Relaxed structures from a DFT study of an adatom of Na on free-standing monolayer 2H-MoTe2

They can include metastable forms and reference structures, such as a clean host or a free molecule. Learned potentials proposed many of the starting structures, and made any amorphous part.

A slab (Mo36NaTe72, charge +1), relaxed in rev-vdW-DF2:
109
Lattice="21.2289 0 0 -10.6145 18.3848 0 0 0 20" pbc="T T F"
Te 0.004 2.043 6.994
Te 3.542 2.043 6.993
Te 7.078 2.044 6.988
Te 10.613 2.044 6.988
Te 14.149 2.043 6.993
Te 17.686 2.043 6.994
Te -1.769 5.103 6.992
Te 1.771 5.106 6.989
Te 5.309 5.106 6.988
Te 8.845 5.105 6.988
Te 12.381 5.106 6.988
Te 15.919 5.106 6.989
Te -3.54 8.17 6.988
Te 0.001 8.17 6.988
Te 3.539 8.169 6.988
Te 7.077 8.167 6.993
Te 10.613 8.167 6.992
Te 14.151 8.169 6.989
Te -5.31 11.236 6.991
Te -1.77 11.236 6.988
Te 1.772 11.237 6.992
Te 5.309 11.231 6.994
Te 8.845 11.227 6.995
Te 12.381 11.231 6.995
Te -7.074 14.303 6.994
Te -3.538 14.301 6.988
Te -0.001 14.301 6.988
Te 3.535 14.303 6.994
Te 7.07 14.296 7.008
Te 10.62 14.296 7.006
Te -8.839 17.367 6.996
Te -5.305 17.367 6.992
Te -1.769 17.366 6.988
Te 1.766 17.366 6.992
Te 5.3 17.367 6.995
Te 8.845 17.37 7.008
Mo 0.015 0.006 8.812
Mo 3.542 0.002 8.808
Mo 7.078 0.003 8.801
Mo 10.612 0.003 8.801
Mo 14.148 0.002 8.808
Mo 17.674 0.005 8.812
Mo 1.773 3.066 8.804
Mo 5.311 3.065 8.801
Mo 8.845 3.064 8.8
Mo 12.379 3.065 8.801
Mo 15.918 3.066 8.804
Mo 19.46 3.058 8.805
Mo 0.002 6.126 8.8
Mo 3.54 6.127 8.8
Mo 7.077 6.124 8.801
Mo 10.613 6.125 8.802
Mo 14.15 6.127 8.8
Mo 17.688 6.127 8.8
Mo -1.769 9.192 8.798
Mo 1.771 9.191 8.8
Mo 5.306 9.188 8.804
Mo 8.846 9.187 8.808
Mo 12.383 9.187 8.804
Mo 15.919 9.191 8.8
Mo 7.079 12.239 8.812
Mo 10.61 12.241 8.812
Mo -3.539 12.259 8.799
Mo 0 12.259 8.799
Mo 3.543 12.259 8.804
Mo 14.148 12.259 8.804
Mo -8.834 15.33 8.812
Mo -5.304 15.324 8.803
Mo -1.769 15.323 8.8
Mo 1.764 15.323 8.803
Mo 5.294 15.332 8.812
Mo 8.847 15.32 8.807
Te 3.545 2.049 10.614
Te 7.079 2.044 10.613
Te 10.611 2.044 10.613
Te 14.145 2.049 10.614
Te 0.007 2.056 10.617
Te 17.683 2.055 10.617
Te -1.769 5.109 10.61
Te 1.771 5.111 10.613
Te 5.308 5.106 10.612
Te 8.845 5.103 10.613
Te 12.382 5.106 10.612
Te 15.919 5.111 10.613
Te -3.538 8.171 10.609
Te -0.001 8.171 10.609
Te 3.535 8.167 10.612
Te 7.073 8.161 10.614
Te 10.617 8.161 10.615
Te 14.155 8.167 10.612
Te -5.305 11.234 10.61
Te -1.769 11.235 10.609
Te 1.767 11.234 10.609
Te 5.299 11.222 10.617
Te 8.845 11.218 10.622
Te 12.391 11.222 10.616
Te -7.061 14.299 10.617
Te -3.533 14.299 10.612
Te -0.005 14.299 10.612
Te 3.523 14.299 10.616
Te 7.06 14.29 10.594
Te 10.631 14.29 10.596
Te -8.831 17.372 10.622
Te -5.298 17.366 10.615
Te -1.769 17.365 10.612
Te 1.759 17.366 10.614
Te 5.292 17.372 10.623
Te 8.845 17.382 10.595
Na 8.842 15.319 13.012

A slab (Mo36NaTe72, net moment 1 μB), relaxed in rev-vdW-DF2:
109
Lattice="21.2289 0 0 -10.6145 18.3848 0 0 0 20" pbc="T T F"
Te 0.003 2.045 7.042
Te 3.54 2.043 7.041
Te 7.076 2.043 7.031
Te 10.613 2.043 7.031
Te 14.15 2.043 7.039
Te 17.687 2.046 7.043
Te -1.769 5.107 7.035
Te 1.769 5.109 7.034
Te 5.308 5.106 7.031
Te 8.845 5.106 7.031
Te 12.382 5.106 7.03
Te 15.92 5.109 7.034
Te -3.538 8.171 7.033
Te 0 8.171 7.034
Te 3.537 8.169 7.035
Te 7.077 8.169 7.04
Te 10.613 8.169 7.04
Te 14.154 8.169 7.033
Te -5.307 11.234 7.034
Te -1.769 11.235 7.034
Te 1.769 11.235 7.036
Te 5.307 11.231 7.044
Te 8.846 11.226 7.033
Te 12.384 11.231 7.041
Te -7.073 14.301 7.043
Te -3.536 14.299 7.034
Te -0.002 14.299 7.035
Te 3.535 14.301 7.043
Te -8.839 17.369 7.033
Te -5.306 17.365 7.039
Te -1.77 17.365 7.031
Te 1.767 17.365 7.041
Te 5.299 17.367 7.033
Te 7.072 14.296 7.062
Te 10.619 14.296 7.06
Te 8.844 17.371 7.06
Mo 7.081 0.002 8.843
Mo 10.608 0.003 8.843
Mo -1.768 3.069 8.849
Mo 1.771 3.071 8.847
Mo 5.312 3.068 8.843
Mo 8.845 3.064 8.84
Mo 12.378 3.067 8.842
Mo 15.917 3.071 8.846
Mo -3.537 6.128 8.843
Mo -0.002 6.129 8.844
Mo 3.542 6.125 8.843
Mo 7.075 6.122 8.843
Mo 10.614 6.121 8.842
Mo 14.148 6.126 8.842
Mo -5.306 9.193 8.843
Mo -1.769 9.193 8.842
Mo 1.769 9.193 8.844
Mo 5.303 9.185 8.847
Mo 12.388 9.187 8.846
Mo -7.073 12.252 8.849
Mo -3.539 12.255 8.843
Mo 0 12.255 8.844
Mo -5.3 15.321 8.846
Mo -1.769 15.326 8.843
Mo 1.762 15.319 8.847
Mo 0.029 0.007 8.855
Mo 14.155 0 8.852
Mo 17.658 0.007 8.855
Mo 8.844 9.195 8.851
Mo 7.087 12.224 8.855
Mo 10.606 12.226 8.855
Mo 3.534 12.256 8.851
Mo -8.825 15.346 8.855
Mo 5.285 15.344 8.856
Mo 8.847 15.323 8.858
Mo -7.078 18.382 8.851
Te 7.054 14.285 10.633
Te 10.638 14.286 10.634
Te 8.844 17.392 10.635
Te 3.545 2.05 10.652
Te 7.079 2.044 10.651
Te 10.611 2.045 10.651
Te 0.007 2.058 10.657
Te 14.145 2.051 10.653
Te 17.682 2.059 10.655
Te -1.769 5.114 10.655
Te 1.77 5.113 10.653
Te 5.308 5.106 10.654
Te 8.845 5.103 10.651
Te 12.382 5.106 10.653
Te 15.919 5.113 10.652
Te -3.537 8.171 10.651
Te -0.001 8.172 10.652
Te 3.534 8.166 10.654
Te 7.073 8.161 10.653
Te 10.617 8.161 10.651
Te 14.157 8.166 10.652
Te -5.302 11.231 10.654
Te -1.77 11.234 10.652
Te 1.763 11.232 10.656
Te 5.298 11.221 10.656
Te 8.846 11.214 10.673
Te 12.393 11.22 10.657
Te -7.06 14.298 10.655
Te -3.532 14.298 10.653
Te -0.006 14.298 10.653
Te 3.522 14.299 10.658
Te -8.829 17.374 10.673
Te -5.297 17.365 10.653
Te -1.77 17.365 10.654
Te 1.759 17.366 10.652
Te 5.289 17.374 10.673
Na 8.844 15.318 12.97

A slab (Mo36NaTe72, charge -1, net moment 2 μB), relaxed in rev-vdW-DF2:
109
Lattice="21.2289 0 0 -10.6145 18.3848 0 0 0 20" pbc="T T F"
Te 0 2.049 7.092
Te 7.078 2.048 7.07
Te 10.614 2.046 7.056
Te 14.151 2.048 7.07
Te 3.549 2.051 7.053
Te 17.68 2.051 7.053
Te -1.771 5.112 7.073
Te 1.77 5.112 7.073
Te 5.31 5.11 7.07
Te 8.845 5.11 7.064
Te 12.383 5.11 7.064
Te 15.918 5.11 7.07
Te -3.539 8.176 7.067
Te 0 8.176 7.059
Te 3.538 8.176 7.067
Te 7.076 8.173 7.056
Te 10.614 8.173 7.065
Te 14.152 8.173 7.056
Te -5.305 11.235 7.067
Te -1.769 11.237 7.066
Te 1.769 11.237 7.067
Te 5.305 11.235 7.067
Te 8.847 11.233 7.069
Te 12.382 11.233 7.069
Te -7.075 14.298 7.073
Te -3.536 14.3 7.058
Te 0 14.302 7.066
Te 3.536 14.3 7.058
Te 7.075 14.298 7.074
Te 10.614 14.287 7.052
Te -8.841 17.362 7.091
Te -5.305 17.365 7.073
Te -1.767 17.365 7.066
Te 1.766 17.365 7.066
Te 5.305 17.365 7.073
Te 8.841 17.362 7.091
Mo 0 0 8.888
Mo 3.561 0.039 8.878
Mo 7.083 0.003 8.873
Mo 10.614 0.013 8.87
Mo 14.146 0.003 8.873
Mo 17.668 0.039 8.878
Mo 1.812 3.069 8.879
Mo 5.301 3.064 8.877
Mo 8.856 3.065 8.87
Mo 12.373 3.065 8.87
Mo 15.928 3.064 8.877
Mo 19.417 3.069 8.879
Mo -3.543 6.136 8.874
Mo 0 6.147 8.877
Mo 3.542 6.136 8.874
Mo 7.08 6.141 8.871
Mo 10.614 6.13 8.869
Mo 14.149 6.141 8.871
Mo -1.761 9.192 8.872
Mo 1.76 9.192 8.872
Mo 5.316 9.189 8.871
Mo 8.838 9.186 8.871
Mo 12.391 9.186 8.871
Mo 15.912 9.189 8.871
Mo -7.074 12.251 8.873
Mo -3.536 12.267 8.872
Mo 0 12.259 8.871
Mo 3.536 12.267 8.872
Mo 7.074 12.251 8.873
Mo 10.614 12.264 8.877
Mo -5.293 15.314 8.876
Mo -1.776 15.317 8.871
Mo 1.776 15.317 8.871
Mo 5.292 15.314 8.876
Mo 8.867 15.283 8.878
Mo 12.362 15.283 8.878
Te 7.085 2.048 10.676
Te 10.614 2.045 10.684
Te 14.144 2.048 10.676
Te 0 2.077 10.654
Te 3.557 2.056 10.704
Te 17.672 2.056 10.704
Te -1.776 5.123 10.678
Te 1.775 5.123 10.678
Te 5.314 5.115 10.677
Te 8.847 5.11 10.675
Te 12.381 5.11 10.675
Te 15.915 5.115 10.677
Te -3.54 8.179 10.677
Te 0 8.181 10.688
Te 3.54 8.179 10.677
Te 7.077 8.173 10.685
Te 10.614 8.171 10.675
Te 14.152 8.173 10.685
Te -5.304 11.233 10.676
Te -1.769 11.238 10.677
Te 1.768 11.238 10.677
Te 5.303 11.233 10.676
Te 8.843 11.228 10.677
Te 12.385 11.228 10.677
Te -7.068 14.289 10.677
Te -3.532 14.298 10.688
Te 0 14.301 10.676
Te 3.532 14.298 10.688
Te 7.068 14.289 10.677
Te 10.614 14.278 10.705
Te -8.817 17.348 10.655
Te 8.817 17.348 10.655
Te -5.293 17.364 10.677
Te -1.764 17.364 10.676
Te 1.764 17.364 10.676
Te 5.293 17.364 10.677
Na 0 0.008 12.948
